Relaxed structures: Fddd BaAu2P4(001) on P-3m1 MgO2H2(0001)

2 cells of BaAu2P4(001) on 7 of MgO2H2(0001), with [110] along [1-100]; the film is strained by +4.9% and −3.0% in the plane and −1.2% along its normal. The learned potential PET-MAD placed the film on the substrate, for up to three pairs of terminations. DFT then relaxed up to 6 Å on each side of the interface, with the rest of the substrate held and the rest of the film rigid, and the same atoms of each slab alone.

The interface (20 Au, 10 Ba, 56 H, 28 Mg, 56 O and 40 P atoms), relaxed in r2SCAN+rVV10:
210
Lattice="0 5.4035 0 -10.9191 -2.7018 0 0 0 60.48" pbc="T T F"
H -9.348 -1.811 7.832
H -10.908 0.891 7.832
H -7.788 0.891 7.832
H -4.668 0.891 7.832
H -1.549 0.891 7.832
H -6.228 3.593 7.832
H -3.109 3.593 7.832
O -9.354 -1.805 8.787
O -10.914 0.896 8.787
O -7.794 0.896 8.787
O -4.675 0.896 8.787
O -1.555 0.896 8.787
O -6.235 3.598 8.787
O -3.115 3.598 8.787
Mg -9.355 -0.004 9.811
Mg -6.235 -0.004 9.811
Mg -3.115 -0.004 9.811
Mg -10.915 2.698 9.811
Mg -7.795 2.698 9.811
Mg -4.675 2.698 9.811
Mg -1.555 2.698 9.811
O -10.912 -0.906 10.857
O -7.793 -0.906 10.857
O -4.673 -0.906 10.857
O -9.353 1.796 10.857
O -6.233 1.796 10.857
O -3.113 1.796 10.857
O -1.553 4.498 10.857
H -10.917 -0.904 11.816
H -7.797 -0.904 11.816
H -4.678 -0.904 11.816
H -9.357 1.798 11.816
H -6.237 1.798 11.816
H -3.118 1.798 11.816
H -1.558 4.5 11.816
H -9.359 -1.801 12.437
H -7.799 0.901 12.437
H -4.68 0.901 12.437
H -1.56 0.901 12.437
H -6.24 3.602 12.437
H -3.12 3.602 12.437
H 0 3.602 12.437
O -9.359 -1.801 13.402
O -7.799 0.901 13.402
O -4.68 0.901 13.402
O -1.56 0.901 13.402
O -6.24 3.602 13.402
O -3.12 3.602 13.402
O 0 3.602 13.402
Mg -9.359 0 14.44
Mg -6.24 0 14.44
Mg -3.12 0 14.44
Mg 0 0 14.44
Mg -7.799 2.702 14.44
Mg -4.68 2.702 14.44
Mg -1.56 2.702 14.44
O -7.799 -0.901 15.477
O -4.68 -0.901 15.477
O -9.359 1.801 15.477
O -6.24 1.801 15.477
O -3.12 1.801 15.477
O 0 1.801 15.477
O -1.56 4.503 15.477
H -7.799 -0.901 16.442
H -4.68 -0.901 16.442
H -9.359 1.801 16.442
H -6.24 1.801 16.442
H -3.12 1.801 16.442
H 0 1.801 16.442
H -1.56 4.503 16.442
H -9.359 -1.801 17.011
H -7.799 0.901 17.011
H -4.68 0.901 17.011
H -1.56 0.901 17.011
H -6.24 3.602 17.011
H -3.12 3.602 17.011
H 0 3.602 17.011
O -9.359 -1.801 17.975
O -7.799 0.901 17.975
O -4.68 0.901 17.975
O -1.56 0.901 17.975
O -6.24 3.602 17.975
O -3.12 3.602 17.975
O 0 3.602 17.975
Mg -9.359 0 19.013
Mg -6.24 0 19.013
Mg -3.12 0 19.013
Mg 0 0 19.013
Mg -7.799 2.702 19.013
Mg -4.68 2.702 19.013
Mg -1.56 2.702 19.013
O -7.799 -0.901 20.051
O -4.68 -0.901 20.051
O -9.359 1.801 20.051
O -6.24 1.801 20.051
O -3.12 1.801 20.051
O 0 1.801 20.051
O -1.56 4.503 20.051
H -7.84 -0.932 21.011
H -4.685 -0.892 21.012
H -9.306 1.793 21.011
H -6.237 1.823 21.012
H -3.098 1.792 21.012
H -0.024 1.848 21.011
H -1.574 4.471 21.012
H -9.429 -1.814 21.629
H -7.75 0.859 21.621
H -4.685 0.894 21.643
H -1.532 0.852 21.634
H -10.896 0.957 21.616
H -6.249 3.631 21.637
H -3.152 3.607 21.617
O -9.369 -1.802 22.588
O -7.792 0.893 22.581
O -4.685 0.887 22.604
O -1.556 0.89 22.594
O -6.243 3.601 22.597
O -3.127 3.603 22.578
O -0.004 3.606 22.575
Mg -9.363 0.001 23.61
Mg -3.12 -0.007 23.642
Mg -7.804 2.695 23.624
Mg -4.684 2.692 23.627
Mg -1.562 2.698 23.602
Mg -6.244 -0.003 23.657
Mg 0 5.403 23.656
O -9.364 1.79 24.637
O -3.116 1.798 24.641
O -7.81 -0.904 24.66
O -4.682 -0.915 24.675
O -6.243 1.802 24.671
O -0.003 1.813 24.669
O -1.559 4.491 24.658
H -4.632 -1.042 25.623
H -7.883 -0.889 25.616
H -9.303 1.766 25.592
H -6.291 1.792 25.628
H -3.092 1.887 25.594
H -0.009 1.939 25.619
H -1.56 4.418 25.612
Au -3.584 0.074 27.725
P -2.68 3.312 27.67
P -8.133 1.893 27.754
Au -9.055 -1.36 27.854
P -4.364 2.238 28.282
P -9.813 0.814 28.415
Ba -6.369 -0.368 29.183
Ba -0.991 1.009 29.217
P -10.1 0.756 30.969
P -4.645 2.085 30.975
P -9.337 2.799 31.011
P -3.874 4.127 31.015
Au -7.003 2.401 31.213
Au -1.541 3.751 31.219
Au -7.02 -0.305 32.745
Au -1.561 1.046 32.745
P -10.116 -2.008 32.985
P -4.656 -0.657 32.985
P -9.387 0.036 32.988
P -3.927 1.386 32.988
Ba -7.012 2.394 34.706
Ba -1.552 3.745 34.706
P -10.679 -1.552 36.385
P -8.803 -0.421 36.38
P -5.22 -0.201 36.385
P -3.343 0.93 36.38
Au -9.742 1.714 36.585
Au -4.282 3.065 36.585
Au -7.015 2.391 38.192
Au -1.556 3.742 38.192
P -7.95 -0.873 38.389
P -6.071 0.255 38.391
P -2.491 0.478 38.389
P -0.612 1.606 38.391
Ba -9.746 1.717 40.07
Ba -4.287 3.068 40.07
P -7.384 -1.332 41.791
P -1.925 0.019 41.791
P -6.653 0.71 41.792
P -1.193 2.061 41.792
Au -9.748 -0.98 42.03
Au -4.288 0.371 42.03
Au -9.75 1.722 43.541
Au -4.29 3.072 43.541
P -7.386 1.369 43.78
P -1.926 2.72 43.78
P -6.657 3.413 43.783
P -1.197 4.764 43.783
Ba -9.742 -0.983 45.501
Ba -4.282 0.368 45.501
P -7.949 1.825 47.18
P -6.073 2.956 47.175
P -2.49 3.176 47.18
P -0.613 4.307 47.175
Au -7.012 -0.313 47.38
Au -1.553 1.038 47.38
Au -9.774 -0.987 48.969
Au -4.314 0.364 48.969
P -10.713 1.139 49.178
P -8.837 2.283 49.179
P -5.254 2.49 49.178
P -3.377 3.633 49.179
Ba -7.036 -0.555 50.855
Ba -1.576 0.796 50.855
P -8.826 2.285 52.104
P -3.367 3.635 52.104
Au -6.504 2.116 52.579
Au -1.044 3.467 52.579
P -9.645 0.525 52.777
P -4.186 1.876 52.777

The strained slab of Fddd BaAu2P4(001) alone (20 Au, 10 Ba and 40 P atoms), relaxed in r2SCAN+rVV10:
70
Lattice="0 5.4035 0 -10.9191 -2.7018 0 0 0 40.32" pbc="T T F"
P -10.45 1.361 7.23
Au -9.588 -0.8 7.473
P -8.829 2.416 7.962
P -3.018 3.009 8.009
Au -3.933 -0.302 8.458
P -4.583 1.906 8.939
Ba -1.084 0.885 9.356
Ba -7.176 -0.17 9.479
P -10.108 0.688 11.246
P -4.716 2.168 11.27
P -9.398 2.751 11.256
P -3.902 4.193 11.278
Au -7.053 2.462 11.53
Au -1.563 3.724 11.486
Au -7.032 -0.279 13.017
Au -1.573 1.071 13.017
P -10.128 -1.983 13.256
P -4.668 -0.632 13.256
P -9.399 0.061 13.259
P -3.939 1.412 13.259
Ba -7.024 2.42 14.977
Ba -1.565 3.771 14.977
P -10.691 -1.526 16.657
P -8.815 -0.395 16.651
P -5.232 -0.175 16.657
P -3.355 0.956 16.651
Au -9.754 1.739 16.856
Au -4.295 3.09 16.856
Au -7.027 2.416 18.463
Au -1.568 3.767 18.463
P -7.963 -0.848 18.661
P -6.083 0.28 18.663
P -2.503 0.503 18.661
P -0.624 1.631 18.663
Ba -9.758 1.743 20.341
Ba -4.299 3.094 20.341
P -7.396 -1.306 22.062
P -1.937 0.044 22.062
P -6.665 0.736 22.064
P -1.205 2.086 22.064
Au -9.76 -0.954 22.301
Au -4.301 0.397 22.301
Au -9.762 1.747 23.812
Au -4.303 3.098 23.812
P -7.398 1.394 24.052
P -1.938 2.745 24.052
P -6.669 3.438 24.054
P -1.209 4.789 24.054
Ba -9.754 -0.957 25.773
Ba -4.294 0.394 25.773
P -6.085 2.982 27.446
P -0.625 4.333 27.446
P -7.962 1.851 27.452
P -2.502 3.202 27.452
Au -7.024 -0.287 27.651
Au -1.565 1.064 27.651
Au -9.786 -0.962 29.241
Au -4.326 0.389 29.241
P -10.726 1.165 29.449
P -8.849 2.308 29.45
P -5.266 2.516 29.449
P -3.389 3.659 29.45
Ba -7.048 -0.53 31.126
Ba -1.589 0.821 31.126
P -8.839 2.31 32.376
P -3.379 3.661 32.376
Au -6.516 2.141 32.85
Au -1.056 3.492 32.85
P -9.657 0.55 33.048
P -4.198 1.901 33.048
